Relaxed surfaces of Cu4TeSe5 (Pmmn)

Miller indices refer to the conventional cell with roughly a = 7.8 Å, b = 8.3 Å, c = 6.6 Å. A slab's termination, or an adsorbate's site, needn't be the most stable one. Unless it was free, the lattice is the bulk crystal's, which may come from another functional.

A (201) slab with Se7Te beyond the crystal's formula (28 Cu, 42 Se and 8 Te atoms), relaxed in r2SCAN:
78
Lattice="8.2803 0 0 0 15.2299 0 0 0 29.0381" pbc="T T F"
Se 3.435 4.11 7.695
Te 1.232 2.951 8.336
Se 3.251 6.466 8.483
Se 0.767 14.282 8.649
Se 0.936 6.732 8.742
Se 3.165 14.298 8.757
Se 1.911 11.027 8.861
Cu 1.442 8.873 9.61
Cu 0.027 12.281 9.721
Cu 1.881 0.869 9.846
Cu 0.011 4.721 9.815
Cu 4.348 4.745 9.849
Cu 3.877 12.22 9.756
Te 6.098 13.655 10.027
Se 6.333 6.071 10.13
Se 4.938 10.126 10.285
Se 7.31 10.176 10.271
Se 5.016 2.453 10.433
Se 7.313 2.42 10.469
Se 2.049 1.511 12.09
Se 0.92 4.946 12.116
Se 3.304 4.942 12.081
Te 2.025 9.028 12.095
Se 0.805 12.595 12.157
Se 3.17 12.604 12.16
Cu 6.168 6.379 12.424
Cu 6.178 13.838 12.548
Cu 4.111 2.683 12.838
Cu 4.19 10.36 12.821
Cu 8.162 10.383 12.846
Cu 0.05 2.701 12.872
Cu 2.058 14.591 12.955
Cu 1.967 6.786 13.231
Se 6.167 11.659 13.508
Te 6.231 4.096 13.576
Se 7.419 8.161 13.639
Se 5.009 0.487 13.717
Se 7.387 0.483 13.692
Se 5.03 8.138 13.683
Se 0.893 3.044 15.346
Se 3.272 3.041 15.321
Se 0.861 10.597 15.399
Se 3.251 10.619 15.355
Se 2.113 7.099 15.531
Te 2.049 14.661 15.462
Cu 6.314 11.971 15.807
Cu 6.222 4.166 16.083
Cu 4.169 0.845 16.2
Cu 8.23 0.827 16.166
Cu 0.118 8.375 16.192
Cu 4.09 8.397 16.217
Cu 2.102 4.92 16.49
Cu 2.113 12.379 16.614
Se 6.232 2.017 16.948
Se 5.11 6.154 16.878
Se 7.476 6.162 16.881
Te 6.255 9.73 16.943
Se 7.36 13.811 16.922
Se 4.976 13.815 16.957
Se 0.967 1.108 18.569
Se 3.264 1.075 18.605
Se 0.971 8.582 18.767
Se 3.343 8.632 18.753
Se 1.948 12.686 18.908
Te 2.182 5.102 19.011
Cu 6.399 2.659 19.192
Cu 3.933 14.013 19.189
Cu 8.269 14.036 19.224
Cu 4.403 6.537 19.282
Cu 8.253 6.477 19.317
Cu 6.839 9.884 19.429
Se 6.369 7.73 20.177
Se 5.115 4.459 20.281
Se 7.344 12.025 20.296
Se 7.513 4.475 20.389
Se 5.03 12.291 20.555
Te 7.048 0.577 20.702
Se 4.846 14.647 21.343

A (201) slab with Se5Te beyond the crystal's formula (28 Cu, 40 Se and 8 Te atoms), relaxed in r2SCAN:
76
Lattice="8.2803 0 0 0 15.2299 0 0 0 26.0729" pbc="T T F"
Se 0.885 12.311 7.233
Se 3.255 12.311 7.233
Se 0.873 4.677 7.257
Se 3.267 4.677 7.257
Se 2.07 1.335 7.448
Te 2.07 8.915 7.37
Cu 2.07 14.307 8.136
Cu 0.151 2.624 8.272
Cu 3.989 2.624 8.272
Cu 0.02 10.333 8.308
Cu 4.121 10.333 8.308
Cu 2.07 6.532 8.375
Te 6.21 4.032 8.525
Se 6.21 11.588 8.571
Se 5.035 0.54 8.809
Se 7.385 0.54 8.809
Se 5.034 8.166 8.793
Se 7.387 8.166 8.793
Te 2.07 14.675 10.647
Se 0.889 3.009 10.693
Se 3.251 3.009 10.693
Se 2.07 7.132 10.653
Se 0.882 10.609 10.704
Se 3.258 10.609 10.704
Cu 6.21 12.023 10.854
Cu 6.21 4.273 11.035
Cu 4.233 0.776 11.34
Cu 8.188 0.776 11.34
Cu 0.027 8.329 11.301
Cu 4.114 8.329 11.301
Cu 2.07 4.99 11.53
Cu 2.07 12.445 11.805
Se 6.21 2.077 11.979
Te 6.21 9.731 12.039
Se 5.023 6.159 12.17
Se 7.397 6.159 12.17
Se 5.018 13.781 12.157
Se 7.402 13.781 12.157
Se 0.878 1.075 13.916
Se 3.262 1.075 13.916
Se 0.883 8.698 13.903
Se 3.257 8.698 13.903
Te 2.07 5.125 14.033
Se 2.07 12.779 14.094
Cu 6.21 2.412 14.268
Cu 6.21 9.867 14.543
Cu 0.092 14.081 14.733
Cu 4.048 14.081 14.733
Cu 4.167 6.528 14.772
Cu 8.254 6.528 14.772
Cu 2.07 10.583 15.038
Cu 2.07 2.833 15.219
Te 6.21 0.182 15.426
Se 5.022 4.247 15.369
Se 7.398 4.247 15.369
Se 6.21 7.725 15.419
Se 5.029 11.847 15.379
Se 7.392 11.847 15.379
Se 0.894 6.691 17.28
Se 3.246 6.691 17.28
Se 0.895 14.317 17.264
Se 3.245 14.317 17.264
Se 2.07 3.268 17.502
Te 2.07 10.824 17.548
Cu 6.21 8.324 17.698
Cu 4.16 4.523 17.765
Cu 8.261 4.523 17.765
Cu 4.292 12.233 17.801
Cu 8.129 12.233 17.801
Cu 6.21 0.55 17.937
Se 6.21 13.522 18.624
Te 6.21 5.942 18.703
Se 5.025 2.545 18.839
Se 7.395 2.545 18.839
Se 5.013 10.179 18.816
Se 7.408 10.179 18.816

A (201) slab with Cu2Se5Te beyond the crystal's formula (30 Cu, 40 Se and 8 Te atoms), relaxed in r2SCAN:
78
Lattice="8.2803 0 0 0 15.2299 0 0 0 26.0729" pbc="T T F"
Se 0.875 4.73 7.2
Se 3.265 4.73 7.2
Se 0.887 12.362 7.217
Se 3.253 12.362 7.217
Te 2.07 8.913 7.277
Se 2.07 1.366 7.405
Cu 2.07 14.35 8.142
Cu 0.182 2.669 8.226
Cu 3.958 2.669 8.226
Cu 2.07 6.566 8.339
Cu 0.093 10.34 8.271
Cu 4.047 10.34 8.271
Cu 6.21 13.74 8.433
Te 6.21 4.032 8.515
Se 6.21 11.487 8.534
Se 5.039 8.17 8.78
Se 7.382 8.17 8.78
Se 5.008 0.539 8.881
Se 7.413 0.539 8.881
Se 2.07 7.116 10.628
Se 0.881 3.022 10.651
Se 3.259 3.022 10.651
Se 0.878 10.593 10.678
Se 3.262 10.593 10.678
Te 2.07 14.675 10.662
Cu 6.21 12.031 10.854
Cu 6.21 4.282 11.029
Cu 0.034 8.322 11.295
Cu 4.107 8.322 11.295
Cu 4.211 0.806 11.409
Cu 8.21 0.806 11.409
Cu 2.07 4.977 11.532
Cu 2.07 12.423 11.777
Se 6.21 2.101 12.006
Te 6.21 9.729 12.037
Se 5.025 6.164 12.17
Se 7.396 6.164 12.17
Se 5.016 13.778 12.173
Se 7.404 13.778 12.173
Se 0.876 1.079 13.9
Se 3.264 1.079 13.9
Se 0.885 8.692 13.902
Se 3.255 8.692 13.902
Te 2.07 5.128 14.036
Se 2.07 12.756 14.067
Cu 6.21 2.433 14.296
Cu 6.21 9.879 14.541
Cu 0.07 14.05 14.664
Cu 4.07 14.05 14.664
Cu 4.174 6.535 14.778
Cu 8.247 6.535 14.778
Cu 2.07 10.574 15.044
Cu 2.07 2.826 15.218
Te 6.21 0.182 15.41
Se 5.018 4.264 15.395
Se 7.403 4.264 15.395
Se 6.21 7.74 15.445
Se 5.022 11.834 15.422
Se 7.399 11.834 15.422
Se 0.868 14.317 17.192
Se 3.272 14.317 17.192
Se 0.898 6.687 17.293
Se 3.242 6.687 17.293
Se 2.07 3.369 17.539
Cu 2.07 1.117 17.64
Te 2.07 10.825 17.557
Cu 6.21 8.291 17.734
Cu 4.233 4.517 17.802
Cu 8.187 4.517 17.802
Cu 4.322 12.188 17.847
Cu 8.098 12.188 17.847
Cu 6.21 0.506 17.931
Se 6.21 13.49 18.668
Te 6.21 5.943 18.796
Se 5.027 2.495 18.856
Se 7.394 2.495 18.856
Se 5.015 10.126 18.873
Se 7.405 10.126 18.873

A (201) slab with Cu4Se3Te beyond the crystal's formula (32 Cu, 38 Se and 8 Te atoms), relaxed in r2SCAN:
78
Lattice="8.2803 0 0 0 15.2299 0 0 0 26.0729" pbc="T T F"
Se 3.792 12.522 6.855
Se 2.073 1.923 7.04
Te 2.208 9.217 7.221
Se 1.496 12.975 7.206
Se 3.766 5.16 7.35
Cu 4.33 10.52 8.019
Cu 5.704 6.216 8.139
Cu 5.434 13.737 8.073
Cu 1.705 15.141 8.117
Cu 3.945 2.884 8.197
Cu 0.592 11.024 8.281
Cu 0.19 2.163 8.401
Cu 2.791 7.02 8.364
Te 6.346 3.822 8.519
Se 6.471 11.659 8.503
Se 7.08 0.222 8.731
Se 7.366 7.816 8.756
Se 5.067 8.394 8.846
Se 4.725 0.623 8.901
Se 0.689 2.962 10.616
Se 3.093 3.07 10.647
Se 2.142 7.179 10.642
Se 0.949 10.606 10.589
Te 1.995 14.737 10.628
Se 3.386 10.693 10.656
Cu 6.049 12.06 10.8
Cu 6.425 4.28 11.037
Cu 0.065 8.298 11.241
Cu 4.091 8.449 11.433
Cu 8.172 0.821 11.467
Cu 4.102 0.911 11.48
Cu 2.529 5.113 11.615
Cu 1.991 12.464 11.727
Se 6.174 2.113 12.028
Te 6.278 9.781 11.999
Se 5.024 6.207 12.108
Se 5.032 13.83 12.131
Se 7.421 13.813 12.086
Se 7.414 6.154 12.198
Se 3.248 1.027 13.941
Se 0.866 8.703 13.875
Se 0.859 1.044 13.986
Se 3.256 8.65 13.964
Se 2.107 12.744 14.045
Te 2.002 5.076 14.073
Cu 6.289 2.392 14.345
Cu 5.751 9.744 14.457
Cu 4.19 6.407 14.64
Cu 4.178 13.945 14.593
Cu 0.109 14.035 14.606
Cu 8.216 6.559 14.831
Cu 1.856 10.577 15.036
Cu 2.231 2.797 15.272
Te 6.286 0.119 15.445
Se 4.894 4.163 15.417
Se 6.139 7.677 15.431
Se 5.187 11.787 15.426
Se 7.331 4.251 15.484
Se 7.591 11.895 15.457
Se 3.213 6.462 17.227
Se 3.555 14.234 17.172
Se 0.914 7.041 17.317
Se 1.2 14.635 17.342
Se 1.81 3.197 17.57
Te 1.935 11.035 17.554
Cu 5.49 7.837 17.708
Cu 8.09 12.694 17.672
Cu 7.688 3.833 17.792
Cu 2.576 8.641 17.933
Cu 4.335 11.973 17.876
Cu 2.846 1.119 17.999
Cu 6.575 14.946 17.956
Cu 3.951 4.336 18.054
Se 4.514 9.697 18.722
Se 6.784 1.882 18.866
Te 6.073 5.64 18.852
Se 6.207 12.933 19.033
Se 4.489 2.335 19.218

A (201) slab (32 Cu, 40 Se and 8 Te atoms), relaxed in r2SCAN:
80
Lattice="8.2803 0 0 0 15.2299 0 0 0 26.0729" pbc="T T F"
Se 0.88 4.816 7.195
Se 3.261 4.816 7.195
Te 2.07 8.957 7.231
Se 0.887 12.432 7.152
Se 3.253 12.432 7.152
Se 2.07 1.366 7.34
Cu 2.07 14.375 8.121
Cu 0.282 2.706 8.222
Cu 3.858 2.706 8.222
Cu 0.146 10.415 8.234
Cu 3.995 10.415 8.234
Cu 6.21 6.228 8.299
Cu 2.07 6.637 8.35
Te 6.21 3.823 8.518
Se 6.21 11.448 8.539
Cu 6.21 13.689 8.624
Se 4.997 8.195 8.845
Se 7.423 8.195 8.845
Se 5.012 0.503 8.909
Se 7.409 0.503 8.909
Se 0.88 3.025 10.634
Se 3.26 3.025 10.634
Se 2.07 7.137 10.65
Se 0.873 10.621 10.646
Se 3.267 10.621 10.646
Te 2.07 14.679 10.637
Cu 6.21 12.026 10.858
Cu 6.21 4.267 11.06
Cu 4.212 0.796 11.404
Cu 8.209 0.796 11.404
Cu 0.057 8.355 11.364
Cu 4.083 8.355 11.364
Cu 2.07 4.981 11.499
Cu 2.07 12.431 11.76
Se 6.21 2.081 12.025
Te 6.21 9.738 12.067
Se 5.024 6.153 12.187
Se 7.396 6.153 12.187
Se 5.019 13.764 12.202
Se 7.401 13.764 12.202
Se 0.879 1.092 13.87
Se 3.261 1.092 13.87
Se 0.884 8.703 13.886
Se 3.256 8.703 13.886
Te 2.07 5.118 14.006
Se 2.07 12.776 14.048
Cu 6.21 2.426 14.313
Cu 6.21 9.876 14.574
Cu 4.197 6.502 14.709
Cu 8.224 6.502 14.709
Cu 0.071 14.061 14.669
Cu 4.069 14.061 14.669
Cu 2.07 10.589 15.013
Cu 2.07 2.83 15.215
Te 6.21 0.178 15.436
Se 5.014 4.236 15.427
Se 7.407 4.236 15.427
Se 6.21 7.719 15.423
Se 5.02 11.831 15.439
Se 7.4 11.831 15.439
Se 0.857 6.661 17.228
Se 3.283 6.661 17.228
Se 0.872 14.354 17.164
Se 3.269 14.354 17.164
Cu 2.07 1.167 17.449
Se 2.07 3.408 17.534
Te 2.07 11.033 17.555
Cu 6.21 8.22 17.723
Cu 4.286 4.441 17.838
Cu 8.135 4.441 17.838
Cu 2.07 8.629 17.774
Cu 4.422 12.15 17.851
Cu 7.998 12.15 17.851
Cu 6.21 0.481 17.952
Se 6.21 13.491 18.733
Te 6.21 5.9 18.842
Se 5.028 2.425 18.921
Se 7.393 2.425 18.921
Se 5.02 10.041 18.878
Se 7.401 10.041 18.878

A (201) slab with Se9Te beyond the crystal's formula (28 Cu, 44 Se and 8 Te atoms), relaxed in r2SCAN:
80
Lattice="8.2803 0 0 0 15.2299 0 0 0 29.0945" pbc="T T F"
Se 5.107 1.735 7.422
Se 7.314 1.735 7.422
Se 0.882 4.819 8.699
Se 3.259 4.819 8.699
Se 0.885 12.348 8.754
Se 3.256 12.348 8.754
Se 2.07 1.354 8.909
Te 2.07 8.986 8.891
Cu 0.082 2.671 9.632
Cu 4.058 2.671 9.632
Cu 2.07 14.345 9.645
Cu 0.022 10.371 9.84
Cu 4.118 10.371 9.84
Cu 2.07 6.61 9.882
Se 5.087 0.423 10.075
Se 7.334 0.423 10.075
Te 6.21 4.172 10.137
Se 6.21 11.605 10.088
Se 5.033 8.204 10.367
Se 7.388 8.204 10.367
Se 0.863 2.967 12.029
Se 3.277 2.967 12.029
Se 2.07 7.126 12.167
Se 0.88 10.644 12.238
Se 3.261 10.644 12.238
Te 2.07 14.701 12.172
Cu 6.21 12.015 12.372
Cu 6.21 4.287 12.627
Cu 2.07 4.926 12.944
Cu 0.037 8.361 12.856
Cu 4.103 8.361 12.856
Cu 0.013 0.862 13.035
Cu 4.127 0.862 13.035
Cu 2.07 12.477 13.336
Se 6.21 2.062 13.458
Te 6.21 9.777 13.629
Se 5.01 13.824 13.595
Se 7.411 13.824 13.595
Se 5.025 6.174 13.721
Se 7.396 6.174 13.721
Se 0.884 8.682 15.374
Se 3.256 8.682 15.374
Se 0.87 1.032 15.499
Se 3.271 1.032 15.499
Te 2.07 5.08 15.466
Se 2.07 12.794 15.636
Cu 6.21 2.38 15.759
Cu 4.153 13.995 16.06
Cu 8.267 13.995 16.06
Cu 4.177 6.496 16.239
Cu 8.243 6.496 16.239
Cu 6.21 9.931 16.15
Cu 2.07 10.57 16.468
Cu 2.07 2.841 16.723
Te 6.21 0.156 16.922
Se 5.02 4.213 16.857
Se 7.401 4.213 16.857
Se 6.21 7.73 16.928
Se 5.003 11.89 17.066
Se 7.418 11.89 17.066
Se 0.893 6.652 18.727
Se 3.248 6.652 18.727
Se 2.07 3.252 19.006
Te 2.07 10.684 18.957
Se 0.946 14.433 19.02
Se 3.194 14.433 19.02
Cu 6.21 8.247 19.213
Cu 4.163 4.486 19.254
Cu 8.258 4.486 19.254
Cu 6.21 0.511 19.449
Cu 4.222 12.186 19.463
Cu 8.198 12.186 19.463
Te 6.21 5.871 20.203
Se 6.21 13.502 20.185
Se 5.025 2.509 20.34
Se 7.396 2.509 20.34
Se 5.022 10.038 20.395
Se 7.399 10.038 20.395
Se 0.967 13.122 21.672
Se 3.173 13.122 21.672

A (201) slab with N added as an adsorbate (24 Cu, 1 N, 30 Se and 6 Te atoms), relaxed in RPBE with the first 40 atoms held:
61
Lattice="8.3837 0 0 0 15.5781 0 0 0 23.0255" pbc="T T F"
Se 0.622 4.482 5.514
Se 3.656 12.306 5.611
Se 2.975 4.877 5.895
Te 2.16 9.109 5.9
Se 1.299 12.726 5.876
Se 2.001 1.372 5.959
Cu 7.971 6.115 6.83
Cu 0.037 2.549 6.892
Cu 3.847 2.729 6.908
Cu 4.276 10.376 6.95
Cu 1.74 14.819 6.914
Cu 0.272 10.699 6.96
Cu 5.042 13.709 7.006
Cu 2.347 6.851 7.121
Te 6.266 4.03 7.5
Se 6.335 11.715 7.532
Se 5.079 0.407 7.637
Se 7.495 0.406 7.642
Se 5.05 8.161 7.618
Se 7.476 8.244 7.65
Se 0.889 2.987 9.302
Se 3.303 2.987 9.302
Se 0.889 10.753 9.34
Se 3.303 10.753 9.34
Se 2.096 7.153 9.49
Te 2.096 14.929 9.482
Cu 6.288 12.111 9.981
Cu 6.288 4.198 10.19
Cu 0.07 8.41 10.238
Cu 4.122 8.41 10.238
Cu 4.262 0.706 10.288
Cu 8.314 0.706 10.288
Cu 2.096 4.919 10.335
Cu 2.096 12.583 10.545
Se 6.288 1.963 11.036
Te 6.288 9.765 11.044
Se 5.081 6.13 11.223
Se 7.495 6.13 11.223
Se 5.081 13.941 11.185
Se 7.495 13.941 11.185
Se 1.002 1.107 12.743
Se 3.405 1.065 12.756
Se 0.889 8.732 12.788
Se 3.333 8.686 12.776
Cu 2.361 10.802 12.844
Se 1.97 13.047 12.943
Te 2.137 5.16 12.998
Cu 6.206 2.152 13.426
Cu 8.105 13.666 13.542
Cu 4.637 6.06 13.618
Cu 8.283 6.528 13.644
Cu 6.387 9.772 13.623
Cu 3.89 14.361 13.56
Cu 0.5 3.165 13.67
Se 6.274 7.639 14.57
Se 7.046 11.812 14.739
Te 6.976 0.058 14.79
Se 5.518 4.047 14.752
N 5.132 14.711 15.04
Se 7.829 4.617 15.152
Se 5.01 12.91 15.346

A (201) slab with N added as an adsorbate (24 Cu, 1 N, 30 Se and 6 Te atoms), relaxed in RPBE with the first 40 atoms held:
61
Lattice="8.3837 0 0 0 15.5781 0 0 0 23.0255" pbc="T T F"
Se 0.622 4.482 5.514
Se 3.656 12.306 5.611
Se 2.975 4.877 5.895
Te 2.16 9.109 5.9
Se 1.299 12.726 5.876
Se 2.001 1.372 5.959
Cu 7.971 6.115 6.83
Cu 0.037 2.549 6.892
Cu 3.847 2.729 6.908
Cu 4.276 10.376 6.95
Cu 1.74 14.819 6.914
Cu 0.272 10.699 6.96
Cu 5.042 13.709 7.006
Cu 2.347 6.851 7.121
Te 6.266 4.03 7.5
Se 6.335 11.715 7.532
Se 5.079 0.407 7.637
Se 7.495 0.406 7.642
Se 5.05 8.161 7.618
Se 7.476 8.244 7.65
Se 0.889 2.987 9.302
Se 3.303 2.987 9.302
Se 0.889 10.753 9.34
Se 3.303 10.753 9.34
Se 2.096 7.153 9.49
Te 2.096 14.929 9.482
Cu 6.288 12.111 9.981
Cu 6.288 4.198 10.19
Cu 0.07 8.41 10.238
Cu 4.122 8.41 10.238
Cu 4.262 0.706 10.288
Cu 8.314 0.706 10.288
Cu 2.096 4.919 10.335
Cu 2.096 12.583 10.545
Se 6.288 1.963 11.036
Te 6.288 9.765 11.044
Se 5.081 6.13 11.223
Se 7.495 6.13 11.223
Se 5.081 13.941 11.185
Se 7.495 13.941 11.185
Se 0.78 1.077 12.802
Se 3.149 1.491 12.822
Se 3.278 8.604 12.836
Se 0.842 8.75 12.856
Se 2.349 12.577 12.916
Te 2.103 5.189 13.022
Cu 0.028 12.881 13.133
Cu 6.111 2.51 13.336
Cu 0.345 3.2 13.603
Cu 4.476 6.427 13.624
Cu 8.289 6.639 13.646
Cu 6.527 9.871 13.615
Cu 3.907 10.728 13.597
Cu 4.278 13.987 13.644
N 3.644 0.235 14.086
Se 6.285 7.74 14.604
Se 5.368 4.336 14.704
Te 5.549 0.492 14.831
Se 7.367 11.734 14.881
Se 7.744 4.73 15.054
Se 4.988 12.194 15.087

A (201) slab (24 Cu, 30 Se and 6 Te atoms), relaxed in RPBE with the first 40 atoms held:
60
Lattice="8.3837 0 0 0 15.5781 0 0 0 23.0255" pbc="T T F"
Se 0.622 4.482 5.514
Se 3.656 12.306 5.611
Se 2.975 4.877 5.895
Te 2.16 9.109 5.9
Se 1.299 12.726 5.876
Se 2.001 1.372 5.959
Cu 7.971 6.115 6.83
Cu 0.037 2.549 6.892
Cu 3.847 2.729 6.908
Cu 4.276 10.376 6.95
Cu 1.74 14.819 6.914
Cu 0.272 10.699 6.96
Cu 5.042 13.709 7.006
Cu 2.347 6.851 7.121
Te 6.266 4.03 7.5
Se 6.335 11.715 7.532
Se 5.079 0.407 7.637
Se 7.495 0.406 7.642
Se 5.05 8.161 7.618
Se 7.476 8.244 7.65
Se 0.889 2.987 9.302
Se 3.303 2.987 9.302
Se 0.889 10.753 9.34
Se 3.303 10.753 9.34
Se 2.096 7.153 9.49
Te 2.096 14.929 9.482
Cu 6.288 12.111 9.981
Cu 6.288 4.198 10.19
Cu 0.07 8.41 10.238
Cu 4.122 8.41 10.238
Cu 4.262 0.706 10.288
Cu 8.314 0.706 10.288
Cu 2.096 4.919 10.335
Cu 2.096 12.583 10.545
Se 6.288 1.963 11.036
Te 6.288 9.765 11.044
Se 5.081 6.13 11.223
Se 7.495 6.13 11.223
Se 5.081 13.941 11.185
Se 7.495 13.941 11.185
Se 0.956 1.005 12.8
Se 3.377 1.076 12.788
Se 0.886 8.762 12.772
Se 3.316 8.772 12.765
Cu 2.252 10.879 12.914
Te 2.115 5.125 13.009
Se 2.061 13.154 12.991
Cu 5.993 2.469 13.302
Cu 8.198 14.066 13.527
Cu 4.207 14.452 13.485
Cu 4.629 6.082 13.618
Cu 8.279 6.531 13.634
Cu 6.508 9.884 13.639
Cu 0.436 3.086 13.711
Se 6.295 7.704 14.501
Se 7.169 11.948 14.637
Te 6.357 15.547 14.759
Se 5.485 4.121 14.897
Se 7.853 4.633 15.166
Se 5.202 13.164 15.3

A (201) slab with H added as an adsorbate (24 Cu, 1 H, 30 Se and 6 Te atoms), relaxed in r2SCAN with the first 33 atoms held:
61
Lattice="8.2803 0 0 0 15.2299 0 0 0 22.749" pbc="T T F"
Se 0.713 4.504 5.56
Se 3.464 12.135 5.611
Se 3.048 4.825 5.928
Te 2.09 8.969 5.891
Se 1.132 12.486 5.912
Se 2.004 1.416 5.957
Cu 0.074 2.592 6.86
Cu 3.867 2.704 6.881
Cu 7.988 6.113 6.85
Cu 4.17 10.249 6.903
Cu 0.156 10.469 6.924
Cu 1.721 14.541 6.863
Cu 4.728 13.522 7.011
Cu 2.341 6.759 7.092
Te 6.233 4.081 7.428
Se 6.189 11.609 7.446
Se 4.972 8.074 7.543
Se 5.032 0.526 7.584
Se 7.419 0.483 7.556
Se 7.368 8.202 7.596
Se 0.879 3.059 9.204
Se 3.261 3.059 9.204
Se 0.879 10.658 9.232
Se 3.261 10.658 9.232
Se 2.07 7.149 9.388
Te 2.07 14.723 9.365
Cu 6.21 11.99 9.838
Cu 4.207 0.823 10.144
Cu 8.214 0.823 10.144
Cu 6.21 4.238 10.071
Cu 0.066 8.37 10.105
Cu 4.074 8.37 10.105
Cu 2.07 4.954 10.178
Cu 2.14 12.434 10.539
Se 6.23 2.051 10.826
Se 7.439 13.794 10.837
Se 4.983 6.158 10.856
Se 7.381 6.182 10.892
Te 6.175 9.716 10.867
Se 5.033 13.807 10.873
Se 3.162 8.64 12.571
Se 0.837 8.716 12.581
Se 0.947 0.953 12.653
Se 3.36 1.062 12.699
Te 2.017 5.076 12.785
Se 2.134 12.803 12.874
Cu 5.944 2.377 13.129
Cu 3.581 10.878 13.075
Cu 4.353 6.308 13.216
Cu 8.163 13.951 13.224
Cu 8.171 6.57 13.258
Cu 6.115 10.195 13.335
Cu 4.191 14.097 13.286
Cu 0.319 3.048 13.379
Se 6.155 7.852 14.044
Te 6.228 0.162 14.288
Se 5.212 4.306 14.274
Se 7.341 11.967 14.354
Se 4.942 12.152 14.538
Se 7.556 4.677 14.612
H 6.2 7.655 15.504

A (201) slab with H added as an adsorbate (24 Cu, 1 H, 30 Se and 6 Te atoms), relaxed in r2SCAN with the first 33 atoms held:
61
Lattice="8.2803 0 0 0 15.2299 0 0 0 22.749" pbc="T T F"
Se 0.713 4.504 5.56
Se 3.464 12.135 5.611
Se 3.048 4.825 5.928
Te 2.09 8.969 5.891
Se 1.132 12.486 5.912
Se 2.004 1.416 5.957
Cu 0.074 2.592 6.86
Cu 3.867 2.704 6.881
Cu 7.988 6.113 6.85
Cu 4.17 10.249 6.903
Cu 0.156 10.469 6.924
Cu 1.721 14.541 6.863
Cu 4.728 13.522 7.011
Cu 2.341 6.759 7.092
Te 6.233 4.081 7.428
Se 6.189 11.609 7.446
Se 4.972 8.074 7.543
Se 5.032 0.526 7.584
Se 7.419 0.483 7.556
Se 7.368 8.202 7.596
Se 0.879 3.059 9.204
Se 3.261 3.059 9.204
Se 0.879 10.658 9.232
Se 3.261 10.658 9.232
Se 2.07 7.149 9.388
Te 2.07 14.723 9.365
Cu 6.21 11.99 9.838
Cu 4.207 0.823 10.144
Cu 8.214 0.823 10.144
Cu 6.21 4.238 10.071
Cu 0.066 8.37 10.105
Cu 4.074 8.37 10.105
Cu 2.07 4.954 10.178
Cu 1.983 12.441 10.501
Se 6.226 2.04 10.828
Se 4.997 6.163 10.812
Se 7.467 13.773 10.769
Se 7.388 6.175 10.869
Se 5.047 13.829 10.933
Te 6.12 9.767 10.964
Se 0.9 1.033 12.531
Se 3.254 1.101 12.584
Se 3.228 8.555 12.638
Se 0.813 8.706 12.632
Cu 0.214 12.742 12.572
Te 2.054 5.113 12.772
Se 2.502 12.466 12.788
Cu 4.163 10.647 13.047
Cu 5.904 2.476 13.083
Cu 0.257 3.124 13.2
Cu 4.401 6.454 13.207
Cu 8.191 6.565 13.275
Cu 4.203 14.168 13.295
Cu 6.706 9.847 13.469
H 7.117 14.868 14.119
Se 6.268 7.698 14.181
Se 5.202 4.406 14.263
Se 7.453 11.858 14.443
Se 5.107 12.219 14.489
Se 7.557 4.668 14.581
Te 5.773 0.471 14.665

A (201) slab with CO added as an adsorbate (1 C, 24 Cu, 1 O, 30 Se and 6 Te atoms), relaxed in r2SCAN with the first 33 atoms held:
62
Lattice="8.2803 0 0 0 15.2299 0 0 0 22.749" pbc="T T F"
Se 0.713 4.504 5.56
Se 3.464 12.135 5.611
Se 3.048 4.825 5.928
Te 2.09 8.969 5.891
Se 1.132 12.486 5.912
Se 2.004 1.416 5.957
Cu 0.074 2.592 6.86
Cu 3.867 2.704 6.881
Cu 7.988 6.113 6.85
Cu 4.17 10.249 6.903
Cu 0.156 10.469 6.924
Cu 1.721 14.541 6.863
Cu 4.728 13.522 7.011
Cu 2.341 6.759 7.092
Te 6.233 4.081 7.428
Se 6.189 11.609 7.446
Se 4.972 8.074 7.543
Se 5.032 0.526 7.584
Se 7.419 0.483 7.556
Se 7.368 8.202 7.596
Se 0.879 3.059 9.204
Se 3.261 3.059 9.204
Se 0.879 10.658 9.232
Se 3.261 10.658 9.232
Se 2.07 7.149 9.388
Te 2.07 14.723 9.365
Cu 6.21 11.99 9.838
Cu 4.207 0.823 10.144
Cu 8.214 0.823 10.144
Cu 6.21 4.238 10.071
Cu 0.066 8.37 10.105
Cu 4.074 8.37 10.105
Cu 2.07 4.954 10.178
Cu 2.145 12.435 10.523
Se 6.219 2.051 10.815
Se 5.01 6.172 10.844
Se 7.391 13.798 10.838
Se 7.405 6.175 10.881
Te 6.203 9.717 10.866
Se 4.983 13.801 10.864
Se 0.905 0.983 12.593
Se 0.892 8.677 12.625
Se 3.284 8.696 12.642
Se 3.305 1.106 12.666
Te 2.04 5.087 12.787
Se 2.055 12.829 12.861
Cu 5.911 2.453 13.104
Cu 4.395 6.51 13.219
Cu 8.11 13.946 13.196
Cu 0.262 3.064 13.33
Cu 8.195 6.56 13.277
Cu 6.704 9.855 13.345
Cu 4.114 14.156 13.261
Cu 2.903 10.784 13.905
Te 6.196 0.22 14.248
Se 5.173 4.402 14.214
Se 6.285 7.753 14.17
Se 7.142 11.945 14.234
Se 4.813 12.291 14.537
Se 7.52 4.674 14.596
C 2.166 10.26 15.524
O 1.732 9.939 16.52
